Relaxed structures from a DFT study of F at the Σ3 (111)[1-10] symmetric tilt grain boundary in fcc Rh

They can include metastable forms and reference structures, such as a clean host or a free molecule. Learned potentials proposed many of the starting structures, and made any amorphous part.

A periodic cell (1 F and 143 Rh atoms), relaxed in r2SCAN with the first 12 atoms held:
144
Lattice="8.0623 4.6548 0 -8.0623 4.6548 0 0 0 26.3366" pbc="T T T"
Rh -0.672 1.163 0
Rh 2.016 1.164 0
Rh -4.703 3.491 0
Rh -2.016 3.491 0
Rh 0.672 3.491 0
Rh 3.359 3.491 0
Rh 6.047 3.491 0
Rh -3.359 5.818 0
Rh -0.672 5.818 0
Rh 2.016 5.818 0
Rh 4.703 5.818 0
Rh 0.672 8.146 0
Rh 0.671 0.386 2.204
Rh -3.361 2.714 2.204
Rh -0.674 2.715 2.204
Rh 2.014 2.715 2.204
Rh 4.701 2.714 2.201
Rh -4.703 5.043 2.2
Rh -2.017 5.041 2.201
Rh 0.668 5.043 2.199
Rh 3.358 5.041 2.204
Rh 6.045 5.039 2.199
Rh -0.672 7.37 2.201
Rh 2.014 7.369 2.204
Rh -2.019 1.942 4.398
Rh 0.668 1.938 4.39
Rh 3.353 1.937 4.39
Rh -6.053 4.263 4.398
Rh -3.364 4.263 4.39
Rh -0.673 4.262 4.39
Rh 2.016 4.262 4.398
Rh 4.699 4.268 4.39
Rh 7.388 4.268 4.389
Rh -2.019 6.592 4.383
Rh 0.672 6.591 4.389
Rh 3.356 6.591 4.39
Rh -0.677 1.16 6.587
Rh -4.706 3.489 6.587
Rh -2.02 3.5 6.608
Rh 0.668 3.489 6.587
Rh 3.366 3.482 6.608
Rh -6.05 5.816 6.587
Rh -3.362 5.816 6.575
Rh -0.677 5.817 6.575
Rh 2.01 5.815 6.587
Rh 4.7 5.815 6.587
Rh -2.019 8.142 6.575
Rh 0.659 8.138 6.605
Rh 0.674 0.393 8.786
Rh -3.366 2.702 8.787
Rh -0.673 2.703 8.787
Rh 2.001 2.715 8.787
Rh 4.658 2.736 8.756
Rh -4.697 5.045 8.797
Rh -2.019 4.992 8.756
Rh 0.658 5.046 8.798
Rh 3.349 5.047 8.787
Rh 6.043 5.029 8.798
Rh -0.633 7.392 8.755
Rh 2.022 7.369 8.786
F -2.033 6.583 10.414
Rh -2.021 1.936 10.975
Rh 0.666 1.936 10.97
Rh -6.055 4.262 10.974
Rh -3.371 4.26 10.987
Rh -0.674 4.262 10.985
Rh 2.011 4.263 10.975
Rh 4.698 4.266 10.985
Rh 7.383 4.266 10.985
Rh -4.714 6.587 10.987
Rh 0.668 6.588 10.985
Rh 3.354 6.589 10.97
Rh -0.698 5.824 13.149
Rh -2.024 8.119 13.149
Rh -0.686 1.159 13.17
Rh -4.715 3.489 13.17
Rh -2.024 3.498 13.161
Rh 0.667 3.49 13.17
Rh 3.362 3.479 13.161
Rh -6.053 5.808 13.17
Rh -3.351 5.823 13.15
Rh 2.005 5.808 13.17
Rh 4.701 5.814 13.17
Rh 0.653 8.134 13.161
Rh -2.021 6.59 15.342
Rh -2.021 1.936 15.365
Rh 0.667 1.936 15.364
Rh -6.053 4.263 15.366
Rh -3.365 4.265 15.365
Rh -0.677 4.265 15.364
Rh 2.011 4.263 15.365
Rh 4.699 4.262 15.364
Rh 7.383 4.262 15.364
Rh -4.707 6.589 15.365
Rh 0.665 6.589 15.364
Rh 3.355 6.59 15.364
Rh 0.664 0.383 17.549
Rh -3.365 2.713 17.549
Rh -0.677 2.713 17.549
Rh 2.012 2.71 17.549
Rh 3.356 5.038 17.549
Rh 2.008 7.365 17.549
Rh -4.709 5.039 17.555
Rh -2.021 5.041 17.553
Rh 0.666 5.039 17.555
Rh 6.041 5.038 17.555
Rh -3.363 7.365 17.553
Rh -0.68 7.365 17.553
Rh -0.676 1.162 19.749
Rh 2.01 1.16 19.749
Rh -4.708 3.487 19.749
Rh -2.02 3.489 19.748
Rh 0.668 3.487 19.749
Rh 3.356 3.488 19.748
Rh 2.012 5.814 19.749
Rh 4.699 5.816 19.749
Rh 0.667 8.143 19.748
Rh 6.042 3.488 19.75
Rh -3.363 5.815 19.75
Rh -0.676 5.815 19.75
Rh -2.018 1.938 21.945
Rh 0.669 1.937 21.945
Rh 3.357 1.937 21.947
Rh -6.05 4.264 21.945
Rh -3.362 4.265 21.947
Rh -0.674 4.265 21.947
Rh 2.014 4.264 21.945
Rh 4.701 4.265 21.947
Rh 7.388 4.265 21.947
Rh -2.018 6.592 21.947
Rh 0.669 6.592 21.947
Rh 3.357 6.592 21.945
Rh 0.67 0.387 24.135
Rh -3.361 2.713 24.135
Rh -0.674 2.713 24.134
Rh 2.013 2.714 24.134
Rh 4.701 2.714 24.136
Rh -4.705 5.041 24.135
Rh -2.017 5.041 24.136
Rh 0.67 5.041 24.135
Rh 3.357 5.041 24.134
Rh 6.045 5.042 24.135
Rh -0.673 7.369 24.135
Rh 2.014 7.369 24.134

A periodic cell (1 F and 144 Rh atoms), relaxed in r2SCAN with the first 12 atoms held:
145
Lattice="8.0623 4.6548 0 -8.0623 4.6548 0 0 0 26.3366" pbc="T T T"
Rh -0.672 1.163 0
Rh 2.016 1.164 0
Rh -4.703 3.491 0
Rh -2.016 3.491 0
Rh 0.672 3.491 0
Rh 3.359 3.491 0
Rh 6.047 3.491 0
Rh -3.359 5.818 0
Rh -0.672 5.818 0
Rh 2.016 5.818 0
Rh 4.703 5.818 0
Rh 0.672 8.146 0
Rh 0.671 0.387 2.187
Rh -3.361 2.714 2.192
Rh -0.674 2.715 2.192
Rh 2.015 2.713 2.187
Rh 4.703 2.715 2.192
Rh -4.705 5.042 2.187
Rh -2.016 5.042 2.192
Rh 0.67 5.042 2.192
Rh 3.359 5.042 2.192
Rh 6.045 5.042 2.192
Rh -0.673 7.369 2.192
Rh 2.014 7.368 2.192
Rh -2.019 1.938 4.373
Rh 0.671 1.936 4.369
Rh 3.354 1.936 4.369
Rh -6.049 4.267 4.369
Rh -3.37 4.269 4.366
Rh -0.675 4.265 4.373
Rh 2.013 4.256 4.366
Rh 4.701 4.265 4.373
Rh 7.396 4.27 4.365
Rh -2.018 6.593 4.373
Rh 0.669 6.592 4.373
Rh 3.357 6.592 4.373
Rh -2.031 3.495 6.549
Rh 6.055 3.496 6.549
Rh 2.012 5.803 6.549
Rh -0.676 1.164 6.557
Rh 2.012 1.161 6.572
Rh -4.709 3.486 6.557
Rh 0.665 3.488 6.557
Rh 3.359 3.488 6.557
Rh -3.362 5.819 6.557
Rh -0.675 5.815 6.564
Rh 4.699 5.816 6.564
Rh 0.67 8.141 6.557
Rh -0.724 2.74 8.701
Rh 4.748 2.74 8.701
Rh 2.011 7.312 8.701
Rh 0.674 0.388 8.766
Rh -3.378 2.721 8.754
Rh 2.013 2.707 8.765
Rh -4.711 5.043 8.765
Rh -2.033 5.049 8.754
Rh 0.668 5.023 8.754
Rh 3.356 5.023 8.754
Rh 6.057 5.049 8.754
Rh -0.661 7.375 8.754
Rh 0.389 2.097 10.859
Rh 3.631 2.096 10.857
Rh -6.051 3.943 10.859
Rh -2.094 1.955 10.955
Rh 2.01 4.236 10.965
Rh -3.389 4.277 10.965
Rh -0.73 4.317 10.956
Rh 4.751 4.317 10.954
Rh 7.409 4.277 10.963
Rh 0.646 6.518 10.955
Rh 3.374 6.518 10.956
Rh -1.948 6.61 10.954
F 2.009 1.159 11.543
Rh -0.67 1.167 13.185
Rh -4.723 3.49 13.186
Rh -2.035 3.493 13.181
Rh 0.661 3.473 13.186
Rh 3.355 3.473 13.185
Rh 6.051 3.493 13.181
Rh -3.377 5.823 13.185
Rh -0.68 5.814 13.187
Rh 2.008 5.8 13.181
Rh 4.695 5.814 13.187
Rh 0.676 8.145 13.185
Rh 2.008 1.159 13.54
Rh -2.027 1.937 15.394
Rh -3.367 4.265 15.389
Rh -0.68 4.269 15.395
Rh 2.01 4.261 15.389
Rh 4.702 4.269 15.395
Rh 7.388 4.265 15.39
Rh -2.014 6.592 15.395
Rh 0.664 6.586 15.394
Rh 3.357 6.585 15.395
Rh 0.63 1.958 15.474
Rh 3.392 1.958 15.472
Rh -6.052 4.221 15.474
Rh 0.66 0.381 17.604
Rh -3.364 2.711 17.582
Rh -0.691 2.72 17.603
Rh 2.011 2.719 17.604
Rh 4.711 2.72 17.602
Rh -4.702 5.036 17.604
Rh -2.02 5.04 17.581
Rh 0.666 5.04 17.582
Rh 3.355 5.04 17.581
Rh 6.041 5.04 17.581
Rh -0.677 7.366 17.581
Rh 2.01 7.351 17.603
Rh -0.678 1.163 19.779
Rh 2.012 1.161 19.785
Rh -4.707 3.486 19.779
Rh -2.026 3.492 19.784
Rh 0.665 3.489 19.779
Rh 3.358 3.49 19.779
Rh 6.05 3.492 19.784
Rh -3.361 5.817 19.779
Rh -0.676 5.816 19.775
Rh 2.012 5.808 19.784
Rh 4.699 5.816 19.775
Rh 0.668 8.14 19.779
Rh -2.02 1.939 21.967
Rh 0.668 1.939 21.967
Rh 3.358 1.939 21.967
Rh -6.049 4.264 21.967
Rh -3.363 4.266 21.967
Rh -0.676 4.266 21.967
Rh 2.013 4.263 21.967
Rh 4.702 4.266 21.967
Rh 7.39 4.266 21.968
Rh -2.016 6.593 21.967
Rh 0.669 6.59 21.967
Rh 3.357 6.591 21.967
Rh 0.67 0.387 24.145
Rh -3.362 2.714 24.147
Rh -0.674 2.714 24.146
Rh 2.013 2.714 24.145
Rh 4.701 2.714 24.146
Rh -4.705 5.041 24.145
Rh -2.018 5.042 24.147
Rh 0.67 5.04 24.147
Rh 3.358 5.04 24.147
Rh 6.045 5.042 24.147
Rh -0.673 7.369 24.147
Rh 2.013 7.368 24.146

A periodic cell (1 F and 144 Rh atoms), relaxed in r2SCAN with the first 12 atoms held:
145
Lattice="8.0623 4.6548 0 -8.0623 4.6548 0 0 0 26.3366" pbc="T T T"
Rh -0.672 1.163 0
Rh 2.016 1.164 0
Rh -4.703 3.491 0
Rh -2.016 3.491 0
Rh 0.672 3.491 0
Rh 3.359 3.491 0
Rh 6.047 3.491 0
Rh -3.359 5.818 0
Rh -0.672 5.818 0
Rh 2.016 5.818 0
Rh 4.703 5.818 0
Rh 0.672 8.146 0
Rh -3.368 2.719 2.187
Rh -0.673 2.715 2.193
Rh 2.014 2.706 2.188
Rh 4.702 2.714 2.193
Rh -7.39 5.04 2.192
Rh -4.706 5.041 2.192
Rh -2.017 5.042 2.194
Rh 0.671 5.041 2.193
Rh 3.358 5.041 2.194
Rh 6.045 5.042 2.193
Rh -0.665 7.373 2.187
Rh 2.014 7.372 2.192
Rh -2.03 1.943 4.361
Rh 0.666 1.938 4.37
Rh -6.05 4.265 4.386
Rh -3.361 4.267 4.371
Rh -0.674 4.264 4.377
Rh 2.012 4.252 4.362
Rh 4.7 4.265 4.377
Rh 7.387 4.267 4.371
Rh -4.703 6.592 4.371
Rh -2.007 6.599 4.362
Rh 0.671 6.59 4.371
Rh 3.355 6.59 4.37
Rh -0.719 1.187 6.517
Rh -3.318 5.842 6.516
Rh 2.012 5.765 6.517
Rh -4.71 3.492 6.582
Rh -2.031 3.496 6.567
Rh 0.669 3.476 6.568
Rh 3.356 3.475 6.567
Rh 6.055 3.496 6.567
Rh -6.05 5.811 6.582
Rh -0.663 5.823 6.567
Rh 4.688 5.823 6.567
Rh 0.673 8.146 6.582
Rh 0.397 0.543 8.675
Rh -4.436 5.197 8.674
Rh 2.013 7.054 8.675
Rh -3.383 2.724 8.788
Rh 2.011 2.69 8.788
Rh -0.724 2.765 8.779
Rh 4.747 2.765 8.778
Rh 0.646 4.971 8.78
Rh 3.377 4.972 8.779
Rh -1.95 5.056 8.778
Rh 5.972 5.056 8.78
Rh -0.657 7.379 8.787
F -6.052 4.264 9.389
Rh -2.032 1.942 10.987
Rh 0.662 1.928 10.992
Rh -3.37 4.269 10.992
Rh -0.678 4.263 10.989
Rh 2.01 4.251 10.987
Rh 4.697 4.263 10.989
Rh 7.388 4.269 10.993
Rh -4.706 6.583 10.992
Rh -2.012 6.596 10.988
Rh 0.673 6.591 10.993
Rh 3.344 6.591 10.992
Rh -6.054 4.263 11.378
Rh -0.676 1.158 13.197
Rh -2.013 3.494 13.199
Rh 0.655 3.492 13.199
Rh 3.363 3.492 13.199
Rh 6.03 3.493 13.199
Rh -3.369 5.813 13.197
Rh -0.678 5.803 13.199
Rh 2.009 5.817 13.197
Rh 4.696 5.803 13.199
Rh 2.009 1.224 13.287
Rh -4.654 3.455 13.287
Rh 0.608 8.109 13.286
Rh -2.021 1.937 15.4
Rh 0.657 1.942 15.419
Rh 3.364 1.942 15.419
Rh -6.052 4.264 15.425
Rh -3.355 4.269 15.419
Rh -0.677 4.264 15.405
Rh 2.011 4.263 15.4
Rh 4.698 4.264 15.405
Rh 7.376 4.269 15.419
Rh -2.02 6.591 15.401
Rh 0.667 6.58 15.419
Rh 3.354 6.58 15.419
Rh 0.664 0.386 17.593
Rh -3.362 2.711 17.591
Rh -0.68 2.714 17.591
Rh 2.01 2.715 17.591
Rh 4.701 2.714 17.592
Rh -4.705 5.041 17.593
Rh -2.018 5.041 17.592
Rh 0.667 5.036 17.592
Rh 3.354 5.036 17.591
Rh 6.038 5.041 17.592
Rh -0.679 7.366 17.591
Rh 2.01 7.364 17.593
Rh -0.677 1.162 19.78
Rh 2.012 1.161 19.778
Rh -4.707 3.489 19.778
Rh -2.021 3.49 19.78
Rh 0.667 3.487 19.78
Rh 3.356 3.487 19.78
Rh 6.044 3.49 19.78
Rh -3.362 5.817 19.78
Rh -0.674 5.816 19.78
Rh 2.012 5.814 19.78
Rh 4.697 5.816 19.78
Rh 0.668 8.143 19.778
Rh -2.018 1.938 21.967
Rh 0.669 1.938 21.967
Rh 3.357 1.938 21.967
Rh -6.049 4.265 21.966
Rh -3.362 4.266 21.967
Rh -0.674 4.265 21.968
Rh 2.013 4.265 21.967
Rh 4.701 4.265 21.968
Rh 7.388 4.266 21.966
Rh -2.018 6.593 21.967
Rh 0.67 6.593 21.966
Rh 3.357 6.593 21.967
Rh 0.67 0.387 24.146
Rh -3.362 2.714 24.145
Rh -0.674 2.714 24.146
Rh 2.013 2.713 24.145
Rh 4.702 2.714 24.146
Rh -4.705 5.041 24.145
Rh -2.017 5.042 24.146
Rh 0.67 5.041 24.146
Rh 3.357 5.041 24.146
Rh 6.044 5.042 24.146
Rh -0.673 7.369 24.145
Rh 2.014 7.369 24.145

A periodic cell (1 F and 144 Rh atoms), relaxed in r2SCAN with the first 12 atoms held:
145
Lattice="8.0623 4.6548 0 -8.0623 4.6548 0 0 0 26.3366" pbc="T T T"
Rh -0.672 1.163 0
Rh 2.016 1.164 0
Rh -4.703 3.491 0
Rh -2.016 3.491 0
Rh 0.672 3.491 0
Rh 3.359 3.491 0
Rh 6.047 3.491 0
Rh -3.359 5.818 0
Rh -0.672 5.818 0
Rh 2.016 5.818 0
Rh 4.703 5.818 0
Rh 0.672 8.146 0
Rh 0.671 0.387 2.187
Rh -3.366 2.717 2.186
Rh -0.675 2.716 2.192
Rh 2.017 2.715 2.193
Rh 4.708 2.718 2.188
Rh -4.702 5.044 2.192
Rh -2.017 5.041 2.196
Rh 0.671 5.035 2.186
Rh 3.358 5.042 2.196
Rh 6.043 5.043 2.193
Rh -0.673 7.366 2.193
Rh 2.015 7.367 2.192
Rh -2.029 1.944 4.362
Rh 0.669 1.944 4.361
Rh 3.368 1.944 4.361
Rh -6.044 4.262 4.361
Rh -3.36 4.264 4.381
Rh -0.674 4.267 4.381
Rh 2.013 4.267 4.381
Rh 4.699 4.264 4.381
Rh 7.383 4.262 4.36
Rh -2.02 6.591 4.381
Rh 0.669 6.58 4.362
Rh 3.359 6.592 4.381
Rh -0.712 1.182 6.501
Rh 2.05 1.183 6.5
Rh 0.668 8.101 6.501
Rh -4.703 3.487 6.583
Rh -2.019 3.494 6.577
Rh 0.669 3.492 6.583
Rh 3.356 3.494 6.577
Rh 6.04 3.487 6.583
Rh -3.358 5.814 6.577
Rh -0.68 5.814 6.576
Rh 2.016 5.814 6.577
Rh 4.695 5.813 6.576
Rh 0.669 0.386 8.431
Rh -3.352 2.707 8.784
Rh -0.667 2.711 8.783
Rh 2.005 2.712 8.782
Rh 4.69 2.707 8.784
Rh -4.711 5.035 8.782
Rh -2.019 5.04 8.776
Rh 3.356 5.04 8.776
Rh 6.048 5.036 8.782
Rh 0.669 5.053 8.784
Rh -0.676 7.374 8.782
Rh 2.015 7.376 8.783
F 0.669 0.385 10.423
Rh -2 1.924 10.987
Rh 3.333 1.924 10.988
Rh -3.292 4.247 10.99
Rh 4.627 4.247 10.991
Rh -0.699 4.334 10.99
Rh 2.033 4.334 10.99
Rh -2.071 6.537 10.991
Rh 3.404 6.536 10.99
Rh 0.667 6.614 10.987
Rh 0.665 2.257 11.112
Rh -5.774 4.102 11.112
Rh 7.109 4.104 11.112
Rh -0.677 1.157 13.202
Rh 2.007 1.158 13.201
Rh -2.005 3.485 13.209
Rh 3.335 3.485 13.209
Rh -3.376 5.8 13.209
Rh -0.685 5.829 13.21
Rh 2.016 5.83 13.209
Rh 4.706 5.8 13.21
Rh 0.664 8.144 13.202
Rh -4.657 3.456 13.27
Rh 0.665 3.547 13.27
Rh 5.987 3.456 13.269
Rh -2.017 1.935 15.41
Rh 0.668 1.936 15.408
Rh 3.352 1.935 15.409
Rh -6.051 4.265 15.408
Rh -3.357 4.265 15.418
Rh -0.68 4.268 15.419
Rh 2.016 4.269 15.418
Rh 4.694 4.265 15.419
Rh 7.387 4.264 15.408
Rh -2.021 6.586 15.419
Rh 0.668 6.595 15.41
Rh 3.357 6.586 15.419
Rh 0.667 0.385 17.584
Rh -3.359 2.71 17.589
Rh -0.676 2.714 17.592
Rh 2.011 2.714 17.591
Rh 4.694 2.71 17.589
Rh -4.706 5.039 17.591
Rh -2.02 5.04 17.602
Rh 0.668 5.045 17.589
Rh 3.355 5.04 17.602
Rh 6.04 5.039 17.592
Rh -0.678 7.366 17.592
Rh 2.013 7.366 17.592
Rh -0.674 1.161 19.777
Rh 2.011 1.161 19.776
Rh -4.706 3.488 19.778
Rh -2.018 3.487 19.782
Rh 0.669 3.489 19.778
Rh 3.355 3.487 19.782
Rh 6.043 3.488 19.778
Rh -3.364 5.816 19.782
Rh -0.674 5.817 19.782
Rh 2.011 5.817 19.782
Rh 4.701 5.817 19.782
Rh 0.668 8.145 19.777
Rh -2.017 1.938 21.967
Rh 0.67 1.937 21.966
Rh 3.357 1.938 21.967
Rh -6.049 4.266 21.966
Rh -3.361 4.265 21.967
Rh -0.673 4.266 21.967
Rh 2.013 4.266 21.967
Rh 4.701 4.265 21.967
Rh 7.389 4.265 21.967
Rh -2.018 6.593 21.967
Rh 0.67 6.594 21.967
Rh 3.358 6.593 21.967
Rh 0.67 0.387 24.145
Rh -3.361 2.714 24.145
Rh -0.673 2.714 24.147
Rh 2.014 2.714 24.146
Rh 4.701 2.714 24.145
Rh -4.705 5.041 24.146
Rh -2.017 5.041 24.145
Rh 0.67 5.041 24.145
Rh 3.357 5.041 24.145
Rh 6.045 5.041 24.147
Rh -0.673 7.369 24.147
Rh 2.014 7.369 24.147

A periodic cell (1 F and 144 Rh atoms), relaxed in r2SCAN with the first 12 atoms held:
145
Lattice="8.0623 4.6548 0 -8.0623 4.6548 0 0 0 26.3366" pbc="T T T"
Rh -0.672 1.163 0
Rh 2.016 1.164 0
Rh -4.703 3.491 0
Rh -2.016 3.491 0
Rh 0.672 3.491 0
Rh 3.359 3.491 0
Rh 6.047 3.491 0
Rh -3.359 5.818 0
Rh -0.672 5.818 0
Rh 2.016 5.818 0
Rh 4.703 5.818 0
Rh 0.672 8.146 0
Rh 0.67 0.386 2.193
Rh -3.361 2.714 2.191
Rh -0.674 2.715 2.19
Rh 2.014 2.714 2.192
Rh 4.701 2.713 2.193
Rh -4.705 5.04 2.19
Rh -2.017 5.04 2.19
Rh 0.67 5.041 2.192
Rh 3.359 5.042 2.19
Rh 6.044 5.042 2.19
Rh -0.674 7.368 2.192
Rh 2.015 7.369 2.19
Rh -2.018 1.937 4.371
Rh 0.667 1.939 4.37
Rh -6.053 4.266 4.373
Rh -3.362 4.265 4.371
Rh -0.671 4.266 4.373
Rh 2.016 4.264 4.37
Rh 4.7 4.26 4.373
Rh 7.384 4.264 4.37
Rh -4.708 6.588 4.37
Rh -2.018 6.589 4.37
Rh 0.671 6.594 4.37
Rh 3.356 6.591 4.371
Rh -0.674 1.159 6.555
Rh -4.709 3.489 6.552
Rh -2.017 3.489 6.552
Rh 0.668 3.487 6.566
Rh 3.355 3.488 6.566
Rh -6.05 5.815 6.567
Rh -3.363 5.817 6.555
Rh -0.676 5.815 6.566
Rh 2.011 5.814 6.555
Rh 4.699 5.812 6.552
Rh -2.019 8.143 6.567
Rh 0.668 8.142 6.566
Rh -3.363 2.712 8.73
Rh -0.661 2.719 8.739
Rh -4.721 5.047 8.74
Rh -2.006 5.048 8.739
Rh 3.355 5.023 8.739
Rh 6.043 5.023 8.74
Rh 1.997 7.373 8.739
Rh 0.663 0.387 8.759
Rh 2.012 2.711 8.756
Rh 0.673 5.042 8.759
Rh -3.364 7.361 8.759
Rh -0.676 7.367 8.756
Rh -1.949 1.895 10.82
Rh -3.363 4.344 10.82
Rh 3.283 6.548 10.819
Rh 0.671 1.945 10.953
Rh 3.343 1.934 10.953
Rh -6.046 4.259 10.964
Rh -0.681 4.26 10.961
Rh 2.017 4.253 10.953
Rh 4.698 4.269 10.963
Rh -2.01 6.589 10.953
Rh 0.662 6.6 10.952
Rh -0.684 8.908 10.954
F -3.371 2.708 12.538
Rh -0.712 1.175 13.156
Rh 1.959 1.199 13.183
Rh 3.337 3.422 13.183
Rh 0.723 3.507 13.183
Rh -3.368 5.776 13.156
Rh 2.038 5.83 13.157
Rh -0.632 5.854 13.183
Rh -2.012 8.077 13.183
Rh 0.602 8.16 13.183
Rh -4.973 3.636 13.314
Rh -1.764 3.635 13.307
Rh 4.694 5.511 13.313
Rh -2.026 1.938 15.386
Rh 0.652 1.944 15.397
Rh -3.365 4.258 15.387
Rh 2.023 4.269 15.396
Rh 7.369 4.269 15.395
Rh -4.711 6.573 15.395
Rh -2.021 6.574 15.397
Rh 0.678 6.597 15.396
Rh 3.356 6.591 15.389
Rh 4.696 4.208 15.463
Rh -6.1 4.288 15.463
Rh -0.636 4.287 15.461
Rh 0.65 0.392 17.601
Rh -3.365 2.711 17.576
Rh -0.678 2.713 17.593
Rh 2.01 2.711 17.578
Rh -4.713 5.037 17.592
Rh -2.02 5.037 17.593
Rh 0.681 5.047 17.599
Rh 3.355 5.036 17.593
Rh 6.038 5.035 17.592
Rh -3.366 7.347 17.601
Rh -0.678 7.365 17.578
Rh 2.008 7.368 17.593
Rh -0.685 1.164 19.784
Rh 2.009 1.161 19.775
Rh -4.707 3.486 19.778
Rh -2.022 3.486 19.778
Rh 0.668 3.488 19.775
Rh 3.354 3.485 19.776
Rh -3.364 5.806 19.784
Rh -0.676 5.816 19.775
Rh 2.018 5.819 19.783
Rh 4.698 5.816 19.778
Rh -2.02 8.14 19.775
Rh 0.665 8.143 19.776
Rh -2.02 1.937 21.968
Rh 0.669 1.937 21.965
Rh 3.355 1.937 21.965
Rh -6.051 4.265 21.965
Rh -3.363 4.263 21.968
Rh -0.675 4.264 21.965
Rh 2.012 4.263 21.965
Rh 4.7 4.263 21.965
Rh -2.018 6.592 21.965
Rh 0.668 6.592 21.965
Rh 3.357 6.592 21.968
Rh -0.675 8.918 21.965
Rh 0.669 0.386 24.145
Rh -3.362 2.713 24.146
Rh -0.674 2.713 24.146
Rh 2.013 2.713 24.146
Rh -4.706 5.041 24.146
Rh -2.018 5.041 24.145
Rh 0.669 5.041 24.145
Rh 3.357 5.04 24.145
Rh 6.044 5.04 24.146
Rh -3.362 7.368 24.145
Rh -0.675 7.368 24.146
Rh 2.012 7.368 24.145

A periodic cell (1 F and 143 Rh atoms), relaxed in r2SCAN with the first 12 atoms held:
144
Lattice="8.0623 4.6548 0 -8.0623 4.6548 0 0 0 26.3366" pbc="T T T"
Rh -0.672 1.163 0
Rh 2.016 1.164 0
Rh -4.703 3.491 0
Rh -2.016 3.491 0
Rh 0.672 3.491 0
Rh 3.359 3.491 0
Rh 6.047 3.491 0
Rh -3.359 5.818 0
Rh -0.672 5.818 0
Rh 2.016 5.818 0
Rh 4.703 5.818 0
Rh 0.672 8.146 0
Rh 0.671 0.387 2.201
Rh -3.361 2.714 2.202
Rh -0.673 2.714 2.201
Rh 2.014 2.715 2.202
Rh 4.702 2.714 2.199
Rh -4.704 5.042 2.199
Rh -2.017 5.042 2.2
Rh 0.67 5.042 2.202
Rh 3.358 5.042 2.202
Rh 6.045 5.042 2.203
Rh -0.673 7.37 2.202
Rh 2.014 7.369 2.202
Rh -2.019 1.938 4.391
Rh 0.669 1.938 4.391
Rh 3.357 1.938 4.387
Rh -6.05 4.265 4.391
Rh -3.363 4.265 4.388
Rh -0.676 4.265 4.387
Rh 2.013 4.265 4.391
Rh 4.7 4.266 4.39
Rh 7.388 4.266 4.391
Rh -2.019 6.593 4.388
Rh 0.669 6.592 4.391
Rh 3.357 6.592 4.39
Rh -0.674 1.162 6.586
Rh -4.707 3.49 6.585
Rh -2.016 3.49 6.584
Rh 0.674 3.486 6.595
Rh 3.357 3.49 6.582
Rh 6.043 3.489 6.585
Rh -6.05 5.815 6.582
Rh -3.361 5.816 6.585
Rh -0.675 5.814 6.584
Rh 2.013 5.816 6.586
Rh 4.7 5.823 6.596
Rh 0.664 8.14 6.596
Rh -3.361 2.712 8.784
Rh -0.678 2.714 8.783
Rh 2.016 2.711 8.789
Rh -7.39 5.042 8.784
Rh -4.703 5.037 8.776
Rh -2.02 5.042 8.784
Rh 0.667 5.043 8.783
Rh 3.358 5.037 8.784
Rh 6.047 5.038 8.785
Rh -3.357 7.368 8.775
Rh -0.673 7.368 8.784
Rh 2.017 7.366 8.786
Rh 3.35 1.939 10.929
Rh -2.024 1.938 10.975
Rh 0.662 1.946 10.965
Rh 4.704 4.248 10.979
Rh -6.034 4.268 10.979
Rh -3.362 4.266 10.981
Rh -0.698 4.277 10.981
Rh 2.001 4.265 10.965
Rh -2.019 6.59 10.98
Rh 0.666 6.594 10.974
Rh 3.36 6.588 10.97
Rh -0.671 8.917 10.969
F -3.772 6.066 13.147
Rh -0.659 1.167 13.169
Rh 1.963 1.151 13.17
Rh -4.713 3.47 13.169
Rh -2.028 3.505 13.169
Rh 0.653 3.495 13.169
Rh 3.339 3.531 13.17
Rh 6.058 3.501 13.169
Rh -0.693 5.813 13.169
Rh 2.016 5.795 13.169
Rh 4.699 5.823 13.169
Rh 0.661 8.139 13.169
Rh -2.024 1.939 15.363
Rh 0.661 1.946 15.373
Rh 3.349 1.94 15.408
Rh 4.704 4.248 15.358
Rh -6.034 4.269 15.359
Rh -3.363 4.268 15.356
Rh -0.699 4.278 15.357
Rh 2.001 4.266 15.374
Rh -2.023 6.59 15.354
Rh 0.664 6.595 15.363
Rh 3.36 6.589 15.368
Rh -0.671 8.917 15.368
Rh 0.67 0.387 17.554
Rh -3.363 2.712 17.553
Rh -0.68 2.714 17.555
Rh 2.013 2.712 17.551
Rh -4.705 5.037 17.561
Rh -2.022 5.042 17.553
Rh 0.665 5.043 17.555
Rh 3.356 5.037 17.553
Rh 6.045 5.038 17.552
Rh -3.359 7.367 17.561
Rh -0.675 7.367 17.553
Rh 2.015 7.367 17.552
Rh 0.672 3.487 19.742
Rh 4.7 5.823 19.741
Rh 0.663 8.14 19.741
Rh -0.675 1.162 19.751
Rh 2.012 1.161 19.755
Rh -4.707 3.49 19.752
Rh -2.017 3.49 19.753
Rh 3.356 3.49 19.755
Rh 6.042 3.489 19.752
Rh -3.362 5.816 19.752
Rh -0.676 5.814 19.753
Rh 2.012 5.816 19.751
Rh -2.018 1.939 21.946
Rh 0.669 1.939 21.946
Rh -6.05 4.265 21.946
Rh -3.363 4.266 21.949
Rh -0.675 4.266 21.949
Rh 2.013 4.265 21.946
Rh 4.701 4.267 21.946
Rh 7.389 4.266 21.947
Rh -2.018 6.594 21.948
Rh 0.669 6.593 21.946
Rh 3.357 6.592 21.946
Rh 3.356 1.938 21.95
Rh 0.67 0.387 24.135
Rh -3.361 2.714 24.135
Rh -0.674 2.714 24.135
Rh 2.013 2.714 24.135
Rh 4.701 2.714 24.138
Rh -4.705 5.042 24.138
Rh -2.018 5.042 24.137
Rh 0.67 5.042 24.135
Rh 3.357 5.041 24.135
Rh 6.045 5.041 24.135
Rh -0.674 7.369 24.135
Rh 2.013 7.368 24.134
